Relaxed surfaces of HgPdF6 (R-3)

Miller indices refer to the conventional cell with roughly a = 5.0 Å, c = 14.5 Å. A slab's termination, or an adsorbate's site, needn't be the most stable one. Unless it was free, the lattice is the bulk crystal's, which may come from another functional.

A (01-12) slab (18 F, 3 Hg and 3 Pd atoms), relaxed in r2SCAN+rVV10:
24
Lattice="5.0404 0 0 0 5.6636 0 0 0 25.0845" pbc="T T F"
F 1.809 2.234 7.105
F 3.256 4.33 8.091
F 4.148 1.737 8.283
Pd 2.537 2.673 8.755
Hg 4.896 5.5 9.156
F 0.913 3.57 9.252
F 1.834 1.003 9.401
F 3.341 3.228 10.487
F 3.748 0.471 11.143
F 1.099 5.088 11.494
F 0.763 2.155 11.747
Pd 0 0.589 12.542
Hg 2.52 3.421 12.542
F 4.277 4.687 13.338
F 3.942 1.754 13.591
F 1.292 0.707 13.941
F 1.699 3.614 14.597
F 3.207 0.175 15.684
F 4.127 3.271 15.832
Hg 0.144 1.342 15.928
Pd 2.503 4.169 16.329
F 0.892 5.104 16.801
F 1.784 2.511 16.994
F 3.231 4.608 17.979

A (2-1-16) slab (36 F, 6 Hg and 6 Pd atoms), relaxed in r2SCAN+rVV10:
48
Lattice="7.5817 0 0 -3.3509 8.0615 0 0 0 26.7838" pbc="T T F"
F 4.705 3.748 6.969
F -0.792 2.978 8.462
Pd 5.012 3.676 8.798
F -1.894 5.413 8.829
F 4.357 1.821 8.879
F 1.108 0.948 9.049
Hg 1.24 3.341 9.135
F 3.212 4.339 9.066
F 0.653 5.108 10.513
F -0.336 7.836 10.633
Hg 5.032 0.912 10.784
F 5.333 3.497 10.752
Pd 1.334 0.63 10.927
F 2.252 2.303 10.919
F 4.648 7.01 10.931
F -0.368 1.513 11.163
F 2.983 4.578 11.87
F 2.03 7.055 11.93
Hg 5.129 5.212 12.309
Pd 1.279 5.323 12.321
F 4.086 1.728 12.68
F 1.565 0.506 12.824
F 0.553 3.603 12.77
F -0.418 6.063 12.835
F 6.409 1.155 13.949
F 5.438 3.614 14.014
F 4.426 6.712 13.96
F 1.904 5.489 14.104
Pd 4.712 1.895 14.463
Hg 0.862 2.006 14.475
F 3.96 0.162 14.853
F 3.008 2.639 14.914
F -1.224 5.705 15.621
F 1.343 0.207 15.853
F 3.739 4.914 15.865
Pd 4.657 6.588 15.857
F 0.658 3.72 16.032
Hg 0.958 6.305 16
F 2.975 7.443 16.151
F 5.338 2.109 16.271
Hg 4.751 3.876 17.649
F 2.778 2.879 17.718
F 4.883 6.269 17.735
F 1.634 5.397 17.905
F 0.303 1.804 17.955
Pd 0.979 3.541 17.986
F -0.799 4.239 18.321
F 1.285 3.47 19.815

A (0001) slab (36 F, 6 Hg and 6 Pd atoms), relaxed in r2SCAN+rVV10:
48
Lattice="5.0404 0 0 0 8.7302 0 0 0 28.8565" pbc="T T F"
F 2.095 0.356 8.131
F 0.88 6.286 8.211
F 1.762 2.936 8.444
F 4.211 1.789 8.453
Hg 0.002 8.478 8.531
F 4.085 4.309 8.704
F 3.524 6.881 8.906
Pd 2.597 1.647 9.488
Pd 4.828 5.695 9.674
F 0.974 1.353 10.475
F 1.048 4.536 10.521
F 3.458 0.23 10.557
F 0.593 7.236 10.651
F 3.133 2.846 10.86
F 3.66 5.379 11.155
Hg 2.535 7.269 11.903
Hg 0.13 3.008 11.967
F 1.678 5.528 13.156
F 1.568 0.061 13.317
F 4.258 1.312 13.266
F 4.357 7.352 13.282
F 1.906 2.874 13.394
F 4.157 4.394 13.453
Pd 0 0 14.428
Pd 2.52 4.365 14.428
F 0.883 4.337 15.404
F 3.134 5.856 15.462
F 3.473 8.67 15.539
F 0.684 1.379 15.574
F 0.783 7.419 15.591
F 3.363 3.202 15.701
Hg 4.911 5.722 16.89
Hg 2.506 1.461 16.954
F 1.38 3.351 17.702
F 1.907 5.884 17.996
F 4.447 1.494 18.206
F 3.993 4.194 18.335
F 1.583 8.5 18.299
F 4.067 7.378 18.381
Pd 0.212 3.035 19.182
Pd 2.443 7.084 19.368
F 1.517 1.849 19.95
F 0.955 4.421 20.152
Hg 5.038 0.253 20.325
F 3.279 5.795 20.412
F 0.829 6.941 20.403
F 4.16 2.444 20.646
F 2.946 8.374 20.726

A (01-15) slab (60 F, 10 Hg and 10 Pd atoms), relaxed in r2SCAN+rVV10 with the first 26 atoms held:
80
Lattice="9.1043 0 0 -2.7905 9.6868 0 0 0 26.4017" pbc="T T F"
F 4.048 2.11 11.569
F 2.653 6.953 11.569
F 8.122 1.325 11.794
F 6.726 6.169 11.794
Hg 0.733 2.834 11.989
Hg -0.662 7.677 11.989
F 2.448 4.342 12.183
F 1.053 9.186 12.183
F 6.522 3.558 12.409
F 5.126 8.401 12.409
F 1.984 1.236 13.055
F 0.588 6.079 13.055
Pd 3.89 1.12 13.201
Pd 2.494 5.964 13.201
F 5.796 1.005 13.346
F 4.401 5.849 13.346
F -0.138 3.527 13.993
F -1.533 8.37 13.993
F 3.936 2.742 14.219
F 2.541 7.586 14.219
Hg 5.651 4.251 14.413
Hg 4.256 9.094 14.413
F 8.762 0.916 14.607
F 7.367 5.759 14.607
F 3.731 0.131 14.833
F 2.336 4.974 14.833
F 2.004 2.069 7.203
F 2.827 4.814 7.356
F 1.265 6.86 7.389
F -0.933 8.47 7.472
F 1.649 9.645 7.506
F 0.171 3.931 7.727
Hg 0.818 0.463 8.303
Pd 1.869 3.573 8.406
Pd 0.722 8.258 8.48
F 7.876 0.681 9.109
F 3.653 3.185 9.089
F 6.404 5.54 9.157
Hg 4.903 1.355 9.448
Hg 3.654 6.092 9.39
F 2.377 8.055 9.352
F 2.952 0.099 9.591
F 1.027 2.318 9.668
F 6.45 2.929 9.745
F 1.722 4.981 9.675
F -0.176 7.096 9.731
F 5.029 7.824 9.71
F -2.076 9.199 10.678
F -0.624 4.346 10.804
Pd 6.564 4.561 10.767
Pd 5.119 9.405 10.795
F 6.049 0.033 10.917
F 4.678 4.76 10.879
F 1.73 2.208 15.485
F 0.311 7.168 15.523
Pd -0.131 2.523 15.607
Pd -1.575 7.367 15.634
F 5.613 7.582 15.598
F 7.064 2.729 15.723
F -0.04 4.104 16.691
F 5.165 4.832 16.67
F 3.267 6.946 16.727
F -1.461 8.999 16.657
F 3.962 9.61 16.734
F 4.827 2.142 16.811
Hg 2.876 0.886 16.953
F 2.612 3.872 17.049
Hg 1.335 5.836 17.011
F -1.415 6.388 17.244
F -0.097 1.56 17.293
F 1.336 8.743 17.313
Pd 4.266 3.67 17.922
Pd 3.12 8.355 17.995
Hg 6.961 1.778 18.099
F 4.818 7.997 18.675
F 3.34 2.282 18.896
F 5.921 3.458 18.93
F 3.724 5.068 19.013
F 2.162 7.114 19.046
F 5.775 0.172 19.199

A (11-20) slab (30 F, 5 Hg and 5 Pd atoms), relaxed in r2SCAN+rVV10:
40
Lattice="5.6636 0 0 1.1779 7.4896 0 0 0 27.4517" pbc="T T F"
F 3.29 0.165 7.182
F 3.489 5.23 8.1
F 0.894 0.147 8.505
Pd 3.826 7.01 8.812
Hg 3.449 3.326 9.241
F 5.589 6.398 9.276
F 3.047 1.236 9.608
F 1.351 4.202 9.586
F 5.548 2.123 10.307
F 3.147 6.414 10.529
F 4.588 4.44 10.85
Hg 6.797 7.32 10.928
Pd 0.598 3.645 11.259
F 2.314 2.885 11.666
F 1.225 5.221 12.115
F 3.879 0.605 12.229
F 1.185 0.402 12.815
F 5.459 3.029 12.873
F 4.06 5.712 13.018
Pd 2.832 0 13.726
Hg 3.421 3.745 13.726
F 2.782 1.777 14.434
F 1.383 4.461 14.579
F 5.657 7.087 14.637
F 2.963 6.884 15.222
F 5.617 2.269 15.337
F 4.528 4.605 15.786
Pd 6.243 3.844 16.193
Hg 0.045 0.17 16.523
F 2.253 3.049 16.602
F 3.694 1.076 16.923
F 1.294 5.367 17.144
F 3.794 6.253 17.843
F 5.49 3.287 17.866
F 1.252 1.092 18.176
Hg 3.393 4.163 18.211
Pd 3.016 0.48 18.64
F 5.947 7.342 18.947
F 3.352 2.259 19.352
F 3.552 7.324 20.269

A (01-15) slab (96 F, 16 Hg and 16 Pd atoms), relaxed in r2SCAN+rVV10 with the first 46 atoms held:
128
Lattice="9.1043 0 0 -2.7905 9.6868 0 0 0 33.6747" pbc="T T F"
F 5.796 1.005 13.346
F 4.401 5.849 13.346
F -0.138 3.527 13.993
F -1.533 8.37 13.993
F 3.936 2.742 14.219
F 2.541 7.586 14.219
Hg 5.651 4.251 14.413
Hg 4.256 9.094 14.413
F 8.762 0.916 14.607
F 7.367 5.759 14.607
F 3.731 0.131 14.833
F 2.336 4.974 14.833
F 6.902 2.653 15.48
F 5.507 7.496 15.48
Pd -0.296 2.537 15.625
Pd -1.691 7.381 15.625
F 1.61 2.422 15.771
F 0.215 7.265 15.771
F 6.176 0.1 16.417
F 4.781 4.944 16.417
F -0.25 4.159 16.643
F -1.645 9.002 16.643
Hg 2.861 0.824 16.837
Hg 1.466 5.668 16.837
F 4.576 2.333 17.032
F 3.181 7.176 17.032
F 8.65 1.548 17.257
F 7.254 6.391 17.257
F 2.716 4.07 17.904
F 1.321 8.913 17.904
Pd 4.622 3.954 18.049
Pd 3.227 8.798 18.049
F 6.529 3.839 18.195
F 5.133 8.682 18.195
F 1.99 1.517 18.842
F 0.595 6.361 18.842
F 6.064 0.732 19.067
F 4.669 5.576 19.067
Hg 7.779 2.241 19.262
Hg 6.384 7.084 19.262
F 0.39 3.75 19.456
F -1.005 8.593 19.456
F 4.464 2.965 19.682
F 3.069 7.808 19.682
F -0.074 0.643 20.328
F -1.469 5.486 20.328
F 2.49 4.412 6.739
F 1.278 6.97 7.181
F 2.702 1.809 7.491
F -0.807 8.683 7.464
F 1.864 9.674 7.616
F 0.378 2.952 7.828
Pd 2.151 3.466 8.298
Hg 0.911 0.628 8.38
Pd 0.823 8.26 8.436
F 3.995 3.773 8.784
F 8.01 0.915 9.177
F 1.751 5.08 9.23
F 6.195 5.534 9.224
F 2.441 7.864 9.322
Hg 4.767 1.539 9.376
F -0.187 7.056 9.55
Hg 3.81 6.077 9.609
F 5.042 8.002 9.624
F 0.316 9.667 9.71
F 1.778 2.402 9.939
F 6.441 2.913 9.894
F -0.583 4.459 10.597
F -2.064 9.309 10.714
F 6.04 0.126 10.782
Pd 6.615 4.585 10.826
Pd 5.121 9.526 10.782
F 4.748 4.662 11.14
F 4.09 2.093 11.555
F 2.668 6.917 11.571
F 6.807 6.266 11.744
Hg -0.596 7.719 11.828
F 8.133 1.382 11.887
Hg 0.646 2.981 11.939
F 2.423 4.337 12.179
F 1.048 9.135 12.242
F 5.04 8.437 12.335
F 6.869 3.67 12.493
F 1.982 1.286 12.968
F 0.585 6.088 13.003
Pd 3.883 1.123 13.192
Pd 2.491 5.965 13.199
Pd 1.835 0.526 20.476
Pd 0.443 5.369 20.483
F 3.742 0.403 20.672
F 2.344 5.206 20.707
F 6.561 2.822 21.182
F 5.6 7.741 21.34
F 0.487 7.044 21.433
F 1.903 2.155 21.495
Hg 3.681 3.51 21.736
F 5.298 5.11 21.788
Hg 2.131 8.459 21.847
F 6.623 0.226 21.931
F 0.237 4.398 22.119
F -1.133 9.261 22.103
F -0.422 1.83 22.535
Pd 6.816 1.906 22.848
F -1.714 6.365 22.892
Pd 5.519 6.653 22.893
F 3.6 6.869 22.961
F 4.909 2.033 23.078
F 2.549 4.09 23.735
F 6.99 3.578 23.78
F 1.22 6.512 23.965
Hg 0.516 0.415 24.065
F 5.598 8.177 24.05
F 1.723 9.122 24.125
Hg -0.44 4.952 24.299
F 2.575 1.412 24.445
F -0.905 8.314 24.353
F 7.236 0.958 24.45
F 5.421 5.576 24.498
F 0.332 2.718 24.891
Pd 0.713 7.919 25.238
Hg 3.415 5.863 25.295
Pd 2.176 3.026 25.377
F 3.948 3.54 25.846
F -0.329 6.505 26.059
F 1.625 4.683 26.184
F 2.343 7.495 26.21
F 0.258 9.208 26.494
F 1.836 2.08 26.936
